Relaxed structures from a DFT study of Te on As's site at the coherent twin boundary on (111) in GaAs (F-43m); a rotation twin

They can include metastable forms, forms that only their symmetry keeps from distorting, and reference structures, such as a clean host or a free molecule. Many lattices were held, and may come from another functional. Learned potentials proposed many of the starting structures, and made any amorphous part.

A periodic cell with the fault and a point defect at one site (119 As, 120 Ga and 1 Te atoms, charge +1), relaxed in r2SCAN:
240
Lattice="12.0318 -6.9465 0 0 13.8931 0 0 0 32.7749" pbc="T T T"
As 6.015 -3.474 2.432
As 10.016 -3.468 2.42
As 4.013 -0.002 2.427
As 8.021 0.001 2.433
As 2.006 3.476 2.427
As 6.027 3.479 2.421
As 10.028 3.473 2.433
As -0.001 6.946 2.433
As 4.011 6.945 2.433
As 8.022 6.947 2.433
As 12.029 6.945 2.428
As 2.005 10.408 2.42
Ga 8.02 -4.631 3.245
Ga 12.021 -4.624 3.215
Ga 6.018 -1.159 3.245
Ga 10.026 -1.156 3.245
Ga 4.023 2.322 3.215
Ga 8.023 2.316 3.245
Ga 2.006 5.79 3.245
Ga 6.017 5.79 3.245
Ga 10.026 5.788 3.245
Ga 0 9.26 3.245
Ga 4.012 9.26 3.245
Ga 2.006 12.722 3.215
As 8.019 -4.629 5.705
As 12.002 -4.614 5.678
As 6.02 -1.159 5.707
As 10.023 -1.157 5.705
As 4.041 2.333 5.678
As 8.025 2.318 5.705
As 2.006 5.793 5.707
As 6.02 5.79 5.705
As 10.023 5.787 5.708
As 0.001 9.258 5.705
As 4.01 9.258 5.705
As 2.006 12.701 5.678
Ga 2.006 1.158 6.304
Ga 4.021 -2.322 6.524
Ga 8.024 -2.317 6.535
Ga 6.027 1.154 6.524
Ga 10.027 1.158 6.53
Ga -0.001 4.643 6.524
Ga 4.013 4.643 6.524
Ga 8.02 4.63 6.536
Ga 12.024 4.624 6.524
Ga 2.006 8.107 6.536
Ga 6.016 8.105 6.53
Ga 10.017 8.1 6.525
As 8.018 -2.314 9.007
As 12.02 -2.275 9
As 6.057 1.15 9
Te 2.006 1.158 9.005
As 10.027 1.158 9.002
As 8.026 4.634 9.007
As 12.005 4.6 9.001
As 4.024 4.671 9
As 2.006 8.101 9.007
As 6.016 8.104 9.001
As 9.987 8.097 9.001
As 4.04 11.547 9
Ga 10.006 -1.141 9.84
Ga 8.047 2.325 9.841
Ga 12.027 2.289 9.84
Ga 6.037 5.806 9.841
Ga 4.016 9.235 9.84
Ga 7.996 9.271 9.841
Ga 11.847 -4.523 9.908
Ga 6.022 -1.16 9.85
Ga 4.196 2.422 9.907
Ga 2.006 5.795 9.85
Ga 10.022 5.787 9.851
Ga 2.007 12.521 9.908
As 8.02 -4.63 12.291
As 12.02 -4.623 12.328
As 6.025 -1.162 12.294
As 10.026 -1.156 12.291
As 4.024 2.323 12.328
As 8.024 2.316 12.291
As 2.006 5.799 12.294
As 6.018 5.791 12.291
As 10.02 5.784 12.295
As 0 9.26 12.291
As 4.012 9.26 12.291
As 2.007 12.721 12.328
Ga 10.007 -3.461 13.135
Ga 4.028 -0.009 13.116
Ga 8.026 0.004 13.117
Ga 12.028 0.002 13.117
Ga 2.006 3.492 13.117
Ga 6.037 3.485 13.135
Ga 10.028 3.468 13.117
Ga 4.016 6.948 13.117
Ga 12.017 6.938 13.116
Ga 8.018 6.95 13.117
Ga 2.006 10.396 13.135
Ga 6.016 10.415 13.117
As 6.015 -3.474 15.566
As 10.021 -3.47 15.578
As 0 0 15.564
As 4.011 0 15.565
As 8.021 0 15.566
As 2.006 3.473 15.565
As 6.021 3.476 15.578
As 10.027 3.473 15.566
As 0 6.946 15.565
As 4.011 6.946 15.566
As 8.021 6.947 15.566
As 2.005 10.414 15.579
Ga 4.012 -2.318 16.387
Ga 8.015 -2.313 16.392
Ga 2.005 1.157 16.384
Ga 6.018 1.157 16.387
Ga 10.027 1.157 16.387
Ga -0.001 4.633 16.387
Ga 4.011 4.633 16.388
Ga 8.026 4.634 16.392
Ga 12.03 4.629 16.387
Ga 2.005 8.098 16.392
Ga 6.016 8.104 16.387
Ga 10.025 8.103 16.387
As 10.027 -5.79 18.837
As 4.01 -2.315 18.837
As 8.019 -2.315 18.84
As 2.005 1.157 18.834
As 6.015 1.157 18.837
As 10.026 1.157 18.837
As 0 4.63 18.837
As 4.009 4.631 18.837
As 8.022 4.632 18.84
As 2.005 8.102 18.84
As 6.016 8.104 18.837
As -0.001 11.578 18.837
Ga 8.021 -4.632 19.654
Ga 2.004 -1.158 19.654
Ga 6.014 -1.158 19.657
Ga 10.026 -1.158 19.654
Ga 0 2.315 19.654
Ga 4.01 2.315 19.654
Ga 8.02 2.315 19.654
Ga 2.004 5.787 19.657
Ga 6.015 5.788 19.654
Ga 10.027 5.789 19.657
Ga -0.001 9.262 19.654
Ga 4.01 9.262 19.654
As 8.021 -4.632 22.104
As 2.005 -1.158 22.104
As 6.015 -1.158 22.106
As 10.027 -1.159 22.104
As 0 2.314 22.104
As 4.01 2.315 22.104
As 8.02 2.315 22.104
As 2.005 5.788 22.107
As 6.015 5.788 22.104
As 10.026 5.788 22.106
As 0 9.262 22.104
As 4.01 9.262 22.104
Ga 10.026 -3.474 22.926
Ga 4.009 -0.001 22.927
Ga 8.021 -0.001 22.926
Ga 2.004 3.472 22.927
Ga 6.015 3.472 22.927
Ga 10.025 3.472 22.926
Ga -0.001 6.946 22.927
Ga 4.01 6.946 22.926
Ga 8.02 6.946 22.926
Ga 2.005 10.419 22.926
Ga 6.015 10.419 22.927
Ga -0.001 13.892 22.927
As 6.016 -3.474 25.393
As 10.026 -3.474 25.393
As 0 0 25.393
As 4.01 0 25.393
As 8.021 0 25.392
As 2.005 3.472 25.393
As 6.015 3.473 25.393
As 10.026 3.472 25.392
As 0 6.946 25.393
As 4.01 6.946 25.392
As 8.02 6.946 25.392
As 2.005 10.42 25.393
Ga 8.021 -4.632 26.209
Ga 2.005 -1.158 26.21
Ga 6.016 -1.158 26.208
Ga 10.027 -1.158 26.209
Ga 0 2.315 26.21
Ga 4.01 2.315 26.21
Ga 8.021 2.315 26.209
Ga 2.005 5.788 26.208
Ga 6.016 5.788 26.209
Ga 10.026 5.788 26.208
Ga 0 9.262 26.209
Ga 4.011 9.262 26.209
As 8.021 -4.632 28.663
As 2.005 -1.159 28.664
As 6.015 -1.158 28.661
As 10.026 -1.158 28.663
As 0 2.315 28.664
As 4.01 2.315 28.664
As 8.022 2.315 28.663
As 2.005 5.787 28.661
As 6.016 5.789 28.663
As 10.027 5.789 28.661
As -0.001 9.261 28.663
As 4.01 9.261 28.663
Ga 10.026 -5.789 29.475
Ga 4.011 -2.316 29.474
Ga 8.02 -2.315 29.474
Ga 2.005 1.157 29.475
Ga 6.016 1.158 29.475
Ga 10.027 1.157 29.477
Ga 0 4.632 29.474
Ga 4.011 4.631 29.474
Ga 8.022 4.631 29.474
Ga 2.005 8.102 29.474
Ga 6.016 8.104 29.477
Ga -0.001 11.577 29.475
As 10.025 -5.789 31.932
As 8.017 -2.314 31.931
As 2.005 1.158 31.934
As 6.017 1.158 31.932
As 10.026 1.158 31.936
As -0.001 4.632 31.932
As 4.012 4.632 31.932
As 8.025 4.633 31.931
As 2.005 8.1 31.931
As 6.016 8.104 31.936
As -0.001 11.577 31.932
As 4.011 11.576 31.932
Ga 6.016 -3.473 32.747
Ga 10.023 -3.471 32.737
Ga -0.001 0 32.742
Ga 4.012 -0.001 32.741
Ga 8.021 0 32.748
Ga 2.006 3.475 32.741
Ga 6.02 3.475 32.738
Ga 10.027 3.473 32.748
Ga 0 6.946 32.747
Ga 4.011 6.946 32.747
Ga 8.022 6.947 32.748
Ga 2.005 10.415 32.737

A periodic cell with the fault and a point defect at one site (119 As, 120 Ga and 1 Te atoms, charge +1), relaxed in r2SCAN:
240
Lattice="12.0318 -6.9465 0 0 13.8931 0 0 0 32.7749" pbc="T T T"
As 6.017 -3.473 2.432
As 10.026 -3.473 2.434
As 4.012 -0.035 2.406
As 8.032 -0.005 2.43
As 1.975 3.491 2.406
As 6.047 3.491 2.405
As 10.028 3.474 2.434
As 0.001 6.947 2.432
As 8.022 6.947 2.434
As 12.024 6.942 2.43
As 4.011 6.958 2.43
As 2.006 10.42 2.433
Ga 4.012 2.316 3.021
Ga 12.023 -4.644 3.246
Ga 6.034 -1.159 3.246
Ga 8.032 2.303 3.246
Ga 2.013 5.805 3.246
Ga 6.01 5.804 3.245
Ga 1.99 12.734 3.246
Ga 8.022 -4.63 3.251
Ga 10.036 -1.162 3.259
Ga 10.02 5.785 3.259
Ga 0.001 9.262 3.251
Ga 4.012 9.272 3.259
As 8.021 -4.631 5.707
As 11.992 -4.621 5.708
As 6.027 -1.198 5.707
As 10.03 -1.16 5.715
Te 4.011 2.316 5.708
As 8.061 2.325 5.708
As 1.976 5.818 5.707
As 6.044 5.818 5.707
As 10.023 5.787 5.716
As 0 9.262 5.707
As 4.011 9.266 5.715
As 1.994 12.696 5.707
Ga 10.052 1.151 6.55
Ga 6.022 8.129 6.55
Ga 8.04 -2.333 6.551
Ga 12.026 -2.312 6.565
Ga 1.823 1.052 6.618
Ga 6.199 1.052 6.617
Ga 8.027 4.634 6.565
Ga 12.013 4.614 6.551
Ga 4.011 4.843 6.618
Ga 1.999 8.13 6.55
Ga 10.002 8.097 6.551
Ga 4.011 11.57 6.565
As 4.01 -2.316 9.025
As 8.025 -2.319 9.015
As 10.031 1.156 9.015
As -0.001 4.631 9.025
As 8.02 4.631 9.025
As 12.027 4.628 9.015
As 2.004 8.109 9.015
As 6.016 8.109 9.015
As 10.021 8.102 9.015
As 1.986 1.147 9.051
As 6.034 1.146 9.051
As 4.01 4.653 9.051
Ga 8.02 -4.632 9.845
Ga 10.023 -1.157 9.845
Ga 4.01 2.315 9.826
Ga 10.027 5.789 9.845
Ga -0.001 9.262 9.845
Ga 4.01 9.259 9.845
Ga 12.011 -4.626 9.858
Ga 6.02 -1.178 9.858
Ga 8.04 2.32 9.858
Ga 1.99 5.803 9.858
Ga 6.029 5.803 9.858
Ga 1.998 12.715 9.858
As 8.02 -4.631 12.292
As 12.026 -4.63 12.301
As 6.017 -1.162 12.301
As 10.026 -1.158 12.293
As 4.01 2.315 12.278
As 8.025 2.316 12.301
As 2.002 5.793 12.301
As 6.018 5.793 12.301
As 10.026 5.789 12.293
As -0.001 9.262 12.292
As 4.01 9.262 12.293
As 2.003 12.731 12.301
Ga 10.021 -3.471 13.117
Ga 4.01 -0.001 13.108
Ga 8.022 -0.002 13.115
Ga 12.027 0.002 13.116
Ga 2.003 3.474 13.108
Ga 6.016 3.473 13.108
Ga 10.03 3.475 13.117
Ga 4.01 6.949 13.115
Ga 8.024 6.949 13.117
Ga 12.028 6.945 13.115
Ga 2.004 10.415 13.117
Ga 6.015 10.415 13.116
As 12.03 -6.947 15.564
As 6.015 -3.474 15.565
As 10.025 -3.473 15.565
As 4.01 0.002 15.559
As 8.021 0 15.565
As 2.006 3.472 15.559
As 6.013 3.472 15.559
As 10.027 3.473 15.565
As -0.001 6.947 15.565
As 4.01 6.947 15.565
As 8.021 6.947 15.565
As 2.004 10.419 15.566
Ga 10.026 -5.789 16.383
Ga 4.009 -2.315 16.379
Ga 8.02 -2.316 16.383
Ga 2.004 1.157 16.379
Ga 6.015 1.158 16.379
Ga 10.026 1.157 16.383
Ga 0 4.63 16.378
Ga 4.01 4.631 16.379
Ga 8.019 4.63 16.378
Ga 2.004 8.104 16.383
Ga 6.015 8.104 16.383
Ga -0.001 11.578 16.383
As 10.026 -5.789 18.834
As 4.01 -2.314 18.83
As 8.021 -2.315 18.834
As 2.006 1.158 18.831
As 6.015 1.158 18.831
As 10.026 1.158 18.834
As 0.001 4.63 18.83
As 4.01 4.63 18.831
As 8.02 4.63 18.83
As 2.005 8.104 18.834
As 6.015 8.104 18.834
As -0.001 11.578 18.834
Ga 8.02 -4.631 19.649
Ga 2.004 -1.157 19.648
Ga 6.015 -1.158 19.648
Ga 10.027 -1.159 19.647
Ga 0 2.315 19.648
Ga 4.01 2.315 19.648
Ga 8.02 2.316 19.647
Ga 2.005 5.788 19.648
Ga 6.015 5.788 19.648
Ga 10.025 5.788 19.647
Ga -0.001 9.262 19.649
Ga 4.01 9.263 19.647
As 8.021 -4.631 22.1
As 2.006 -1.157 22.1
As 6.016 -1.157 22.1
As 10.028 -1.158 22.099
As 0.001 2.316 22.1
As 4.011 2.316 22.101
As 8.021 2.316 22.099
As 2.006 5.788 22.1
As 6.016 5.788 22.1
As 10.026 5.788 22.099
As 0 9.262 22.1
As 4.011 9.263 22.099
Ga 6.016 -3.473 22.92
Ga 10.026 -3.474 22.92
Ga -0.001 0 22.918
Ga 4.01 0 22.921
Ga 8.021 0 22.918
Ga 2.005 3.473 22.921
Ga 6.016 3.473 22.922
Ga 10.026 3.473 22.92
Ga 0 6.946 22.92
Ga 4.01 6.947 22.918
Ga 8.02 6.947 22.92
Ga 2.005 10.42 22.92
As 6.017 -3.473 25.389
As 10.028 -3.473 25.388
As 0.001 0 25.387
As 4.012 0.001 25.39
As 8.022 0.001 25.386
As 2.007 3.473 25.39
As 6.017 3.474 25.39
As 10.027 3.473 25.388
As 0.001 6.947 25.389
As 4.012 6.947 25.386
As 8.022 6.947 25.388
As 2.006 10.421 25.388
Ga 8.023 -4.63 26.204
Ga 2.006 -1.157 26.203
Ga 6.018 -1.157 26.203
Ga 10.027 -1.157 26.201
Ga 0.001 2.315 26.203
Ga 4.012 2.316 26.205
Ga 8.023 2.316 26.203
Ga 2.007 5.79 26.203
Ga 6.017 5.79 26.203
Ga 10.029 5.79 26.201
Ga 0.001 9.263 26.204
Ga 4.012 9.262 26.201
As 8.022 -4.631 28.66
As 2.006 -1.158 28.658
As 6.017 -1.158 28.658
As 10.024 -1.156 28.656
As 0 2.316 28.658
As 4.012 2.316 28.661
As 8.023 2.316 28.658
As 2.005 5.79 28.658
As 6.017 5.79 28.659
As 10.031 5.791 28.656
As 0.001 9.263 28.66
As 4.011 9.258 28.656
Ga 10.028 -5.788 29.472
Ga 8.022 -2.316 29.472
Ga 12.029 -2.313 29.463
Ga 2.005 1.157 29.469
Ga 6.019 1.158 29.468
Ga 10.028 1.159 29.472
Ga 4.012 4.633 29.468
Ga 8.026 4.634 29.463
Ga 2.006 8.105 29.472
Ga 6.018 8.105 29.472
Ga 0.001 11.578 29.472
Ga 4.012 11.574 29.463
As 10.027 -5.787 31.933
As 8.022 -2.316 31.932
As 12.022 -2.309 31.92
As 2.004 1.157 31.929
As 6.019 1.157 31.929
As 10.028 1.16 31.932
As 4.012 4.634 31.929
As 8.033 4.638 31.92
As 2.005 8.105 31.932
As 6.019 8.105 31.932
As 0.002 11.577 31.932
As 4.012 11.566 31.92
Ga 6.018 -3.473 32.746
Ga 10.027 -3.473 32.747
Ga 4.012 -0.013 32.718
Ga 8.026 -0.001 32.742
Ga 1.995 3.481 32.718
Ga 6.03 3.481 32.717
Ga 10.029 3.474 32.747
Ga 0.001 6.948 32.746
Ga 8.023 6.948 32.747
Ga 12.03 6.946 32.742
Ga 4.012 6.951 32.742
Ga 2.006 10.42 32.747

A periodic cell with the fault and a point defect at one site (119 As, 120 Ga and 1 Te atoms, charge +1), relaxed in r2SCAN:
240
Lattice="12.0318 -6.9465 0 0 13.8931 0 0 0 32.7749" pbc="T T T"
As 10.024 -3.473 2.431
As 0 -0.001 2.431
As 4.01 -0.001 2.432
As 8.021 -0.001 2.432
As 12.029 0.001 2.43
As 2.005 3.473 2.432
As 6.016 3.473 2.432
As 10.029 3.474 2.43
As 4.01 6.946 2.431
As 8.023 6.947 2.431
As 2.005 10.416 2.431
As 6.016 10.416 2.43
Ga 8.021 -4.632 3.246
Ga 12.029 -4.631 3.239
Ga 6.016 -1.161 3.239
Ga 10.026 -1.158 3.245
Ga 4.011 2.315 3.243
Ga 8.024 2.316 3.239
Ga 2.003 5.79 3.239
Ga 6.019 5.79 3.239
Ga 10.028 5.789 3.244
Ga 0 9.261 3.246
Ga 4.011 9.261 3.244
Ga 2.005 12.732 3.239
As 8.021 -4.632 5.705
As 12.024 -4.629 5.696
As 6.017 -1.166 5.696
As 10.025 -1.157 5.703
As 4.011 2.315 5.705
As 8.029 2.318 5.696
As 1.999 5.793 5.696
As 6.022 5.793 5.696
As 10.028 5.789 5.703
As 0 9.262 5.705
As 4.011 9.26 5.703
As 2.004 12.728 5.696
Ga 8.023 -2.317 6.524
Ga 12.03 -2.315 6.518
Ga 1.994 1.151 6.496
Ga 6.028 1.151 6.496
Ga 10.029 1.157 6.524
Ga 4.011 4.644 6.496
Ga 8.023 4.632 6.518
Ga 2.006 8.106 6.524
Ga 6.017 8.106 6.524
Ga 10.025 8.103 6.524
Ga -0.001 11.576 6.524
Ga 4.011 11.576 6.518
As 10.026 -5.788 8.999
As 8.021 -2.317 8.999
As 12.023 -2.309 8.994
As 1.974 1.14 8.974
As 6.047 1.14 8.974
As 10.027 1.159 9
As 8.032 4.637 8.994
As 4.011 4.667 8.974
As 2.005 8.104 8.999
As 6.017 8.104 9
As 0.001 11.576 8.999
As 4.011 11.566 8.994
Ga 4.011 2.315 9.592
Ga 8.021 -4.631 9.821
Ga 12.021 -4.617 9.813
Ga 6.009 -1.174 9.814
Ga 10.018 -1.153 9.825
Ga 8.031 2.33 9.814
Ga 1.988 5.79 9.814
Ga 6.034 5.79 9.814
Ga 10.035 5.793 9.824
Ga 0 9.261 9.821
Ga 4.011 9.253 9.825
Ga 2.013 12.719 9.814
As 8.022 -4.631 12.277
As 11.994 -4.639 12.274
As 6.045 -1.187 12.275
As 10.025 -1.156 12.281
Te 4.012 2.316 12.278
As 8.062 2.307 12.275
As 1.995 5.828 12.275
As 6.03 5.828 12.275
As 10.032 5.791 12.28
As 0.001 9.262 12.277
As 4.012 9.258 12.28
As 1.98 12.705 12.274
Ga 10.003 -3.465 13.112
Ga 8.029 -0.004 13.121
Ga 12.013 0.017 13.112
Ga 10.053 3.482 13.112
Ga 12.027 6.943 13.12
Ga 4.012 6.954 13.121
Ga 8.043 6.963 13.111
Ga 2.002 10.394 13.112
Ga 6.021 10.394 13.112
Ga 4.011 -0.212 13.181
Ga 1.824 3.579 13.181
Ga 6.2 3.579 13.182
As 6.017 -3.475 15.564
As 10.025 -3.473 15.564
As 4.011 -0.014 15.603
As 8.03 -0.005 15.567
As 1.993 3.481 15.603
As 6.029 3.48 15.604
As 10.029 3.474 15.564
As 0 6.948 15.564
As 8.024 6.948 15.563
As 12.025 6.942 15.566
As 4.012 6.956 15.567
As 2.005 10.418 15.564
Ga 10.023 -5.786 16.391
Ga 8.02 -2.321 16.391
Ga 12.011 -2.304 16.409
Ga 1.989 1.149 16.391
Ga 6.033 1.148 16.392
Ga 10.031 1.161 16.391
Ga 8.042 4.642 16.409
Ga 4.01 4.65 16.391
Ga 2.001 8.106 16.391
Ga 6.022 8.106 16.391
Ga 0.001 11.573 16.391
Ga 4.01 11.554 16.409
As 10.027 -5.788 18.84
As 8.021 -2.316 18.84
As 2.005 1.157 18.84
As 6.017 1.157 18.84
As 10.027 1.159 18.84
As 4.011 4.631 18.84
As 2.005 8.104 18.84
As 6.017 8.104 18.84
As 0 11.577 18.839
As 12.027 -2.313 18.853
As 8.027 4.634 18.852
As 4.011 11.572 18.852
Ga 8.021 -4.631 19.661
Ga 12.029 -4.632 19.661
Ga 6.017 -1.16 19.661
Ga 10.021 -1.155 19.665
Ga 4.011 2.315 19.658
Ga 8.023 2.315 19.661
Ga 2.004 5.791 19.661
Ga 6.017 5.791 19.661
Ga 10.032 5.792 19.665
Ga 0 9.262 19.661
Ga 4.011 9.256 19.665
Ga 2.003 12.733 19.661
As 8.022 -4.631 22.108
As 2.005 -1.157 22.109
As 6.016 -1.157 22.109
As 10.026 -1.157 22.112
As 0.001 2.314 22.109
As 4.011 2.315 22.106
As 8.021 2.315 22.109
As 2.007 5.788 22.109
As 6.015 5.789 22.109
As 10.028 5.789 22.112
As 0 9.262 22.109
As 4.011 9.26 22.112
Ga 6.016 -3.473 22.932
Ga 10.027 -3.474 22.932
Ga 0 0 22.936
Ga 4.01 0 22.932
Ga 8.021 0 22.935
Ga 2.005 3.472 22.932
Ga 6.016 3.473 22.932
Ga 10.026 3.472 22.932
Ga 0.001 6.946 22.932
Ga 4.011 6.946 22.935
Ga 8.021 6.946 22.932
Ga 2.005 10.419 22.932
As 6.016 -3.473 25.397
As 10.027 -3.474 25.397
As 0 -0.001 25.399
As 4.011 0 25.396
As 8.022 -0.001 25.399
As 2.006 3.472 25.397
As 6.016 3.473 25.396
As 10.026 3.472 25.397
As 0.001 6.946 25.397
As 4.011 6.946 25.399
As 8.021 6.946 25.397
As 2.006 10.42 25.397
Ga 8.022 -4.631 26.215
Ga 2.006 -1.158 26.215
Ga 6.016 -1.158 26.216
Ga 10.028 -1.158 26.215
Ga 0.001 2.315 26.215
Ga 4.012 2.315 26.215
Ga 8.021 2.315 26.216
Ga 2.006 5.788 26.216
Ga 6.017 5.788 26.216
Ga 10.026 5.788 26.215
Ga 0.001 9.261 26.215
Ga 4.012 9.263 26.215
As 8.021 -4.632 28.666
As 2.006 -1.159 28.667
As 6.015 -1.159 28.667
As 10.026 -1.159 28.667
As 0 2.315 28.667
As 4.011 2.314 28.667
As 8.021 2.315 28.667
As 2.005 5.787 28.667
As 6.016 5.787 28.667
As 10.026 5.787 28.667
As 0 9.261 28.666
As 4.01 9.261 28.667
Ga 10.027 -5.79 29.48
Ga 4.011 -2.317 29.481
Ga 8.021 -2.317 29.48
Ga 2.006 1.157 29.481
Ga 6.016 1.157 29.481
Ga 10.027 1.157 29.48
Ga 0 4.63 29.481
Ga 4.011 4.63 29.481
Ga 8.021 4.63 29.481
Ga 2.005 8.103 29.48
Ga 6.016 8.103 29.48
Ga 0 11.577 29.48
As 10.026 -5.789 31.935
As 4.01 -2.316 31.937
As 8.02 -2.316 31.935
As 2.005 1.157 31.936
As 6.016 1.157 31.937
As 10.026 1.157 31.935
As 0 4.63 31.937
As 4.01 4.63 31.936
As 8.021 4.63 31.937
As 2.005 8.103 31.935
As 6.016 8.103 31.936
As 0 11.577 31.935
Ga 10.026 -3.474 32.748
Ga 0 -0.001 32.748
Ga 4.01 -0.001 32.749
Ga 8.021 -0.001 32.749
Ga 2.005 3.472 32.749
Ga 6.016 3.472 32.749
Ga 10.027 3.473 32.748
Ga -0.001 6.946 32.748
Ga 4.011 6.946 32.749
Ga 8.022 6.946 32.748
Ga 2.005 10.418 32.748
Ga 6.016 10.418 32.748
